Relaxed structures from a DFT study of an O vacancy near the interface of amorphous HfO2 on amorphous InGaZn4O7

They can include metastable forms and reference structures, such as a clean host or a free molecule. Learned potentials proposed many of the starting structures, and made any amorphous part.

A periodic cell (Ga22Hf80In22O313Zn88, charge +2), relaxed in HSE06:
525
Lattice="11 11 0 -11 11 0 0 0 26.5684" pbc="T T T"
O -6.587 8.577 0.098
O 4.334 8.614 0.134
O -0.067 7.087 0.526
O -0.052 18.042 0.497
O 2.978 17.426 0.585
O 2.912 6.431 0.699
O -1.289 20.438 0.837
In 1.432 2.481 0.879
O -4.227 8.932 0.917
O 6.767 8.922 0.873
O -1.257 9.472 0.882
In 1.565 13.492 0.88
Zn -3.633 7.077 1.102
Zn -3.645 18.053 1.057
Zn 0.113 21.762 1.062
O -9.1 9.994 1.245
Zn 0.199 10.73 1.156
O -4.809 16.494 1.236
O -4.828 5.537 1.318
Zn -5.009 12.763 1.335
Zn -8.133 8.357 1.354
Zn 5.921 12.757 1.418
O 1.302 15.458 1.411
O 1.214 4.434 1.49
Zn 2.871 8.316 1.531
In 7.988 10.463 1.54
O 5.151 10.944 1.516
O -5.817 10.973 1.495
O 1.878 9.911 1.607
In -3.001 10.466 1.551
O -0.153 1.525 2.043
Zn 4.463 5.959 1.965
O -0.078 12.579 2.025
Zn 4.424 17.035 1.952
Zn -7.665 11.054 2.112
Zn -0.83 18.857 2.141
Zn -0.82 7.88 2.18
Zn 3.334 11.023 2.235
O -3.135 12.398 2.248
O 7.823 12.375 2.292
O -5.653 14.197 2.437
Zn -5.465 9.131 2.494
Zn 5.562 9.088 2.511
O -8.394 12.827 2.477
O 2.679 12.848 2.492
O 5.419 14.205 2.564
Zn -4.103 15.304 2.644
O -2.106 4.084 2.698
Zn -4.079 4.358 2.711
O -2.109 15.082 2.654
O -2.569 18.199 2.738
Ga -1.711 2.322 2.789
O -2.557 7.208 2.782
O -6.81 7.816 2.831
Ga -1.664 13.331 2.754
O 4.269 7.744 2.881
Zn 1.492 5.148 3.217
Zn 1.481 16.16 3.168
O 7.06 9.915 3.546
O 3.48 5.375 3.602
O -3.948 9.93 3.56
O 3.463 16.418 3.586
O 0.116 17.492 3.617
Zn 0.982 1.831 3.741
O 0.131 6.489 3.655
Zn 1.011 12.836 3.739
In -7.245 14.171 3.697
In 3.775 14.221 3.743
O -0.729 9.152 3.917
O -0.741 20.155 3.887
O -7.032 10.572 3.982
In -1.943 5.675 4.131
O 4.023 10.541 4.051
In -1.968 16.66 4.093
O 1.75 3.505 4.436
Zn -2.778 8.646 4.414
Zn 8.231 8.631 4.39
Zn -5.222 11.203 4.37
Zn 5.818 11.203 4.401
O 1.747 14.536 4.403
O -1.037 1.861 4.519
O -1.019 12.857 4.494
O -3.903 4.867 4.626
Ga 3.627 6.996 4.623
O 2.209 8.325 4.582
O -3.934 15.852 4.562
Ga 3.614 18.049 4.579
O 2.178 19.346 4.57
Zn -0.849 10.92 4.731
Zn 10.14 10.918 4.732
Ga 0.393 18.931 4.75
Ga 0.416 7.934 4.771
O -5.951 13.071 4.997
O 5.042 13.073 5.038
O -9.73 11.285 5.102
O 1.3 11.288 5.1
Ga -8.263 10.021 5.164
Ga 2.751 9.999 5.189
Zn -4.606 14.354 5.501
Zn 6.391 14.359 5.52
O -2.713 18.153 5.634
O -2.709 7.173 5.669
O -5.939 7.398 5.655
O 5.065 7.374 5.702
O -0.947 15.941 5.829
Zn 1.073 4.666 5.911
O -0.933 4.95 5.864
Zn 1.06 15.678 5.89
Zn -1.416 3.054 6.116
Zn -4.475 6.147 6.073
O -2.089 10.408 6.119
O 8.908 10.403 6.123
Zn -1.41 14.042 6.094
Zn -4.469 17.122 6.056
O 2.415 6.076 6.249
O 2.392 17.082 6.252
O 6.031 10.847 6.386
O -4.985 10.853 6.364
O 0.103 7.92 6.575
O 0.079 18.916 6.553
Ga 1.196 1.338 6.654
Zn -5.633 8.979 6.74
Zn 5.377 8.973 6.75
Zn -6.314 12.321 6.746
Ga 1.208 12.332 6.656
O -3.213 13.415 6.729
Zn 4.691 12.306 6.772
O 7.786 13.417 6.751
O 0.485 2.987 6.932
O -7.698 9.491 6.873
O 3.303 9.475 6.902
Ga -3.309 11.502 6.936
O 0.493 13.985 6.908
O -5.621 15.505 6.885
O 5.372 15.523 6.899
Ga 7.705 11.506 6.955
In -1.526 6.559 7.325
In -1.53 17.554 7.301
Zn -0.8 9.555 7.365
O -8.129 12.118 7.386
O 2.874 12.111 7.407
Zn -0.794 20.556 7.365
Zn 3.727 5.296 7.497
Zn 3.711 16.302 7.492
Zn 1.997 18.656 7.537
Zn 2.008 7.661 7.551
O 0.118 0.296 7.719
O 0.13 11.287 7.716
O -3.351 5.522 8.003
O -3.355 16.525 7.98
O -4.655 8.34 8.347
O 6.355 8.345 8.361
In -4.41 14.666 8.43
In 6.583 14.672 8.443
Ga -8.324 10.456 8.463
Ga 2.674 10.453 8.484
O -5.75 13.029 8.488
O 5.249 13.031 8.508
Zn 0.655 3.892 8.728
O -0.312 5.575 8.745
O -1.603 8.387 8.747
O -3.303 11.263 8.746
Zn 0.655 14.891 8.709
O -0.318 16.572 8.722
O -1.601 19.385 8.744
O 7.706 11.266 8.764
O 3.495 17.894 8.84
O 1.463 20.089 8.824
O 2.624 4.154 8.899
O 3.499 6.894 8.854
O 1.469 9.086 8.852
O 2.62 15.152 8.908
Zn -7.665 13.359 9.205
Zn 3.332 13.359 9.219
Ga 0.26 11.92 9.447
Ga 0.261 0.926 9.451
Zn -6.362 8.351 9.456
Zn 4.641 8.356 9.46
In -4.244 6.467 9.612
O -6.8 10.249 9.594
O 4.202 10.251 9.61
Zn -5.251 11.534 9.597
Zn 5.749 11.539 9.618
In -4.246 17.467 9.598
O -0.288 2.596 9.829
In -3.292 9.349 9.794
In 7.713 9.35 9.798
O -8.935 11.778 9.818
O 2.061 11.776 9.836
O -0.295 13.594 9.802
O -5.639 15.912 10.028
O 5.361 15.915 10.047
In -0.068 8.938 10.287
In -0.064 19.942 10.274
O -0.872 10.877 10.387
O 10.135 10.876 10.393
Zn -2.748 12.365 10.435
Zn 8.251 12.366 10.447
O -3.628 14.138 10.408
O 7.364 14.134 10.422
In 3.312 5.515 10.457
Ga -0.72 5.926 10.474
In 3.311 16.524 10.455
Ga -0.724 16.931 10.452
O -4.917 8.009 10.845
O -2.567 6.126 10.892
O 6.07 7.991 10.851
O -2.569 17.128 10.877
O -6.921 13.106 11.041
O 0.511 7.137 11.091
O -4.093 10.995 11.087
O 6.906 10.988 11.099
O 4.076 13.101 11.056
O 0.511 18.138 11.073
Zn -5.428 14.367 11.367
Zn 5.565 14.367 11.381
O -2.068 8.875 11.483
In -7.659 11.001 11.527
In 3.335 10.989 11.54
O -2.068 19.875 11.485
Zn -2.574 4.278 11.648
Zn -2.573 15.283 11.645
O -0.578 4.566 11.732
O -0.574 15.57 11.708
Zn -0.23 2.637 11.784
Zn -0.237 13.639 11.755
O -9.396 9.843 11.943
O 1.605 9.821 11.951
O 3.705 17.973 12.009
O 2.308 4.62 12.087
O 3.707 6.926 12.069
O 2.319 15.626 12.099
Zn 2.049 7.966 12.181
Zn -1.58 10.63 12.231
Zn 9.424 10.626 12.236
Zn 2.051 18.988 12.162
O -1.919 12.617 12.295
O 9.08 12.612 12.304
Zn -8.241 13.69 12.409
Zn 2.745 13.684 12.406
Ga -5.83 7.972 12.536
Ga 5.172 7.957 12.542
Zn -2.702 18.396 12.541
Zn -2.697 7.401 12.552
O 4.708 9.738 12.599
O -6.286 9.757 12.591
Zn -4.631 10.814 12.937
Zn 6.361 10.799 12.944
O 1.028 1.866 12.997
O 1.016 12.846 12.959
Zn 0.547 5.466 13.09
Zn 0.557 16.474 13.065
O -5.85 15.033 13.178
O 5.134 15.021 13.199
O -4.473 7.056 13.419
O 6.533 7.055 13.429
O 3.721 11.945 13.468
O -7.261 11.968 13.456
O -2.825 4.117 13.578
Zn 3.481 5.134 13.636
O -2.815 15.128 13.578
Zn -9.955 10.896 13.69
Zn 1.048 10.857 13.692
Zn 3.463 16.086 13.671
O 1.386 7.133 13.797
O -4.447 12.641 13.792
O 6.53 12.63 13.796
O 1.392 18.147 13.776
O -1.466 6.679 13.911
O -0.813 9.988 13.877
Ga -2.719 13.296 13.867
Ga 8.256 13.288 13.864
O -1.458 17.691 13.892
O -0.805 21.007 13.888
Zn -4.515 5.112 13.97
Zn -4.51 16.109 13.988
Zn -0.262 8.138 14.346
O -3.846 9.62 14.286
O 7.149 9.624 14.305
Zn -0.257 19.154 14.313
O 2.968 3.227 14.418
O 2.927 14.195 14.436
Zn -6.937 10.28 14.596
Zn 4.064 10.262 14.619
O -0.086 15.294 14.632
O -0.076 4.291 14.669
O -6.511 8.22 14.742
Hf 4.792 13.235 14.693
Hf -6.183 13.263 14.683
O 4.5 8.22 14.772
O 2.174 9.727 14.917
O -8.828 9.758 14.909
Hf 1.148 2.728 15.002
Hf 1.086 13.681 14.959
O -1.676 12.571 15.196
O 9.264 12.551 15.208
Hf -1.739 5.272 15.371
Hf 2.558 7.727 15.447
Hf -2.273 10.365 15.362
Hf 8.724 10.381 15.374
Hf -1.721 16.29 15.353
Hf 2.562 18.732 15.429
O 3.109 5.774 15.468
Hf -4.515 7.867 15.519
Hf 6.488 7.873 15.523
O 3.073 16.767 15.468
O -3.755 5.913 15.615
O 0.98 11.849 15.585
O -10.043 11.899 15.615
O -3.731 16.922 15.625
O -6.246 11.714 16.022
O 4.761 11.693 16.036
O -2.559 8.383 16.116
O -5.872 14.785 16.069
O 5.055 14.764 16.079
O -2.543 19.383 16.109
O 0.627 7.961 16.186
O 0.615 18.99 16.153
O -2.832 3.791 16.278
O -2.778 14.796 16.28
O -3.49 11.526 16.52
O -0.77 10.012 16.6
O 7.52 11.482 16.589
O -0.78 21.052 16.636
O 1.852 3.336 16.836
Hf -9.712 10.294 16.85
O 1.714 14.325 16.801
Hf 1.288 10.297 16.877
O -5.607 6.607 17.03
O 5.393 6.573 17.039
O -5.142 9.134 17.002
O 5.871 9.115 17.025
Hf 3.412 4.652 17.146
Hf 3.334 15.588 17.115
O -1.208 6.055 17.16
O -8.122 8.77 17.206
O 2.88 8.778 17.229
O -1.177 17.055 17.16
Hf -2.294 13.083 17.254
Hf 8.703 13.096 17.263
Hf -4.44 4.749 17.399
Hf -0.956 8.075 17.446
Hf -4.39 15.752 17.4
Hf -0.964 19.088 17.425
Hf -5.168 11.091 17.644
Hf 5.831 11.082 17.682
O -0.754 3.521 18.074
O -9.073 11.693 18.087
O 1.934 11.721 18.091
Hf 4.47 7.935 18.19
Hf -6.527 7.96 18.188
O -0.811 12.041 18.217
O -0.857 1.063 18.33
O -0.83 14.539 18.274
O 2.958 17.224 18.297
O 3.001 6.242 18.358
O -3.71 13.931 18.408
O 7.227 13.901 18.385
Hf 0.926 2.316 18.515
Hf 0.883 13.315 18.523
O -6.093 15.286 18.529
O 4.843 15.295 18.521
O 0.318 20.362 18.635
O 0.244 9.446 18.667
O -3.345 5.832 18.777
O -3.307 16.864 18.79
O -2.27 8.696 18.931
O -2.269 19.703 18.926
O -6.285 9.912 18.952
O 4.747 9.862 18.997
O -3.459 11.319 18.963
O 7.488 11.344 19.051
O 2.315 14.807 19.143
Hf -1.477 5.089 19.197
O -5.895 12.512 19.209
O 5.001 12.473 19.191
Hf -1.439 16.196 19.233
O 2.345 3.808 19.25
O 0.362 6.905 19.384
O 0.254 17.786 19.445
Hf -1.595 10.633 19.544
Hf 9.349 10.646 19.586
O -5.363 7.468 19.838
O 5.611 7.417 19.863
Hf 1.919 16.696 20.023
Hf 1.863 5.682 20.108
Hf 4.151 14.188 20.072
Hf -6.788 14.261 20.13
Hf -3.345 7.7 20.291
Hf 7.623 7.762 20.307
Hf -3.797 12.945 20.305
Hf 1.111 19.824 20.344
O -2.343 3.634 20.426
Hf 1.022 8.734 20.368
Hf 7.208 13.021 20.378
O 0.685 1.982 20.519
O 2.337 10.309 20.526
Hf -6.635 10.999 20.545
Hf 4.276 10.965 20.542
O -8.593 10.33 20.605
O 0.625 13.036 20.555
O 2.815 18.57 20.559
O -0.05 4.666 20.694
O 2.74 7.59 20.708
O -1.901 12.308 20.684
O -2.522 14.805 20.705
O -0.086 15.669 20.822
O -2.002 6.423 20.92
O 8.988 12.141 20.907
O -2.068 17.493 21.011
O -0.143 10.351 21.08
O -5.067 14.414 21.102
O 5.84 14.433 21.099
O -0.107 21.364 21.054
O 3.624 5.045 21.241
O -7.638 12.678 21.222
O 3.252 12.661 21.232
O 8.348 9.545 21.289
O -2.65 9.598 21.296
O 3.379 15.775 21.278
O -4.816 11.494 21.378
O 6.083 11.532 21.402
Hf -0.9 2.745 21.536
Hf 4.676 7.393 21.687
Hf -6.293 7.457 21.687
Hf -0.936 13.812 21.667
Hf 1.505 11.658 21.823
O -6.276 9.486 21.885
O 4.611 9.452 21.911
Hf -9.38 11.734 21.914
O -0.039 8.009 22.074
O 0.048 19.11 22.061
O -4.267 8.011 22.156
O 6.629 8.108 22.166
O 1.366 5.915 22.294
O 1.478 17.04 22.28
Hf -0.594 17.103 22.332
Hf -0.801 5.89 22.463
Hf -3.765 15.183 22.482
O -5.291 5.909 22.591
Hf -4.415 10.066 22.738
Hf 6.499 10.122 22.718
O -3.195 13.284 22.674
O 7.652 13.487 22.686
O -4.817 16.892 22.697
Hf 9.846 9.884 22.812
O -0.172 1.14 22.946
O 1.644 3.222 22.946
Hf -1.204 9.912 22.869
O 1.722 9.714 23.007
O -0.284 12.119 22.959
O 0.95 14.417 23.02
Hf 6.397 15.071 22.992
O -9.234 9.802 23.103
Hf 2.623 15.467 23.148
O -1.691 15.589 23.065
O -0.757 3.94 23.165
Hf 2.919 4.631 23.164
O -2.767 5.465 23.432
O 3.605 7.152 23.381
O -7.383 7.473 23.396
Hf 1.544 7.671 23.412
Hf 1.623 18.826 23.496
O 8.229 10.815 23.608
O -6.545 14.474 23.643
O 4.425 14.456 23.584
O -2.776 10.896 23.663
O -2.118 19.062 23.674
O -2.168 8.273 23.778
O 2.205 12.082 23.782
O -8.671 12.044 23.881
Hf -3.874 7.076 24.084
Hf 6.998 7.201 24.137
O -5.304 11.537 24.167
O 5.67 11.587 24.219
O -0.056 6.729 24.434
O 0.041 17.7 24.426
Hf 0.523 2.432 24.504
O -4.958 8.852 24.498
O 6.071 8.924 24.523
Hf 7.709 12.511 24.632
O -3.679 14.938 24.65
O -0.212 9.69 24.722
Hf -3.471 12.604 24.664
Hf 0.413 13.245 24.651
O -0.235 20.601 24.671
Zn -1.91 4.122 24.841
Hf -6.929 12.929 24.819
O 2.508 16.659 24.758
O 2.396 5.644 24.877
Hf 4.032 12.869 24.866
Hf 1.83 10.375 24.962
O 7.099 14.548 24.967
O -1.503 2.098 25.056
Hf -9.111 10.442 25.138
O -1.58 13.139 25.106
Zn -1.814 15.181 25.075
O -5.37 6.062 25.219
O 2.124 8.382 25.246
O 5.558 6.235 25.285
Hf -7.031 7.133 25.42
O 2.113 19.379 25.358
Hf 3.814 7.12 25.532
O 2.333 13.926 25.531
Hf -1.138 8.098 25.628
Hf -1.111 19.016 25.571
O 2.474 2.895 25.706
O -0.034 4.069 25.711
O 3.62 11.011 25.719
O -0.002 15.091 25.655
O -7.293 11.037 25.776
O -2.784 17.881 25.822
O -2.796 7.006 25.897
Zn -4.99 15.467 26.046
O 0.757 0.891 26.051
Hf -5.424 10.149 26.054
Hf 5.51 10.178 26.113
O 0.839 11.811 26.125
O -5.393 13.514 26.08
O -3.705 11.317 26.281
O 7.221 11.404 26.322
Zn 5.893 15.38 26.3
Hf 1.146 16.623 26.341
Hf 1.051 5.586 26.424
O 5.032 13.589 26.385
